Relaxed structures: Fm-3m Co2FeGa(110) on Pm-3m BaNbO3(110)

1 cell of Co2FeGa(110) on 1 of BaNbO3(110), with [1-10] along [001]; the film is strained by +2.2% and +2.2% in the plane and −2.5% along its normal. The learned potential PET-MAD placed the film on the substrate, for up to three pairs of terminations. DFT then relaxed up to 6 Å on each side of the interface, with the rest of the substrate held and the rest of the film rigid, and the same atoms of each slab alone.

The interface (4 Ba, 12 Co, 6 Fe, 6 Ga, 4 Nb and 12 O atoms), relaxed in r2SCAN+rVV10:
44
Lattice="4.0871 0 0 0 5.78 0 0 0 35.84" pbc="T T F"
O 2.045 1.558 6.734
Ba 0 2.951 7.809
Nb 2.041 0.18 7.933
O 0.003 5.768 7.968
O 2.043 4.267 9.335
O 2.044 1.361 9.503
O 0 2.889 10.826
Nb 2.045 2.888 10.827
Ba 4.085 5.751 10.824
O 2.044 1.445 12.287
O 2.044 4.335 12.287
O 4.086 0.007 13.717
Nb 2.043 5.76 13.745
Ba 4.087 2.874 13.775
O 2.042 4.232 15.027
O 2.042 1.393 15.21
Ba 4.086 0.041 16.552
O 4.085 2.853 16.652
Nb 2.042 2.933 16.763
O 2.041 4.672 17.545
Ga 2.034 1.396 19.273
Co 4.077 2.788 19.261
Fe 2.034 4.185 19.372
Co 4.076 5.681 19.5
Fe 4.074 1.363 21.335
Co 2.031 2.787 21.318
Co 2.03 5.679 21.277
Ga 4.074 4.188 21.357
Ga 2.03 1.336 23.289
Co 4.074 2.783 23.318
Fe 2.03 4.243 23.305
Co 4.074 5.685 23.303
Fe 4.074 1.346 25.279
Co 2.03 2.791 25.279
Ga 4.074 4.236 25.279
Co 2.03 5.681 25.279
Ga 2.03 1.346 27.228
Co 4.074 2.791 27.228
Fe 2.03 4.236 27.228
Co 4.074 5.681 27.228
Fe 4.074 1.346 29.177
Co 2.03 2.791 29.177
Ga 4.074 4.236 29.177
Co 2.03 5.681 29.177

The strained slab of Fm-3m Co2FeGa(110) alone (12 Co, 6 Fe and 6 Ga atoms), relaxed in r2SCAN+rVV10:
24
Lattice="4.0871 0 0 0 5.78 0 0 0 23.04" pbc="T T F"
Ga 2.018 1.407 6.522
Co 4.061 2.827 6.559
Co 4.061 5.767 6.559
Fe 2.018 4.297 6.666
Fe 4.061 1.407 8.535
Co 2.018 2.856 8.527
Ga 4.061 4.297 8.549
Co 2.018 5.738 8.527
Ga 2.018 1.407 10.518
Co 4.061 2.847 10.512
Fe 2.018 4.297 10.528
Co 4.061 5.747 10.512
Fe 4.062 1.407 12.495
Co 2.018 2.852 12.495
Ga 4.062 4.297 12.495
Co 2.018 5.742 12.495
Ga 2.018 1.407 14.444
Co 4.062 2.852 14.444
Fe 2.018 4.297 14.444
Co 4.062 5.742 14.444
Fe 4.062 1.407 16.393
Co 2.018 2.852 16.393
Ga 4.062 4.297 16.393
Co 2.018 5.742 16.393
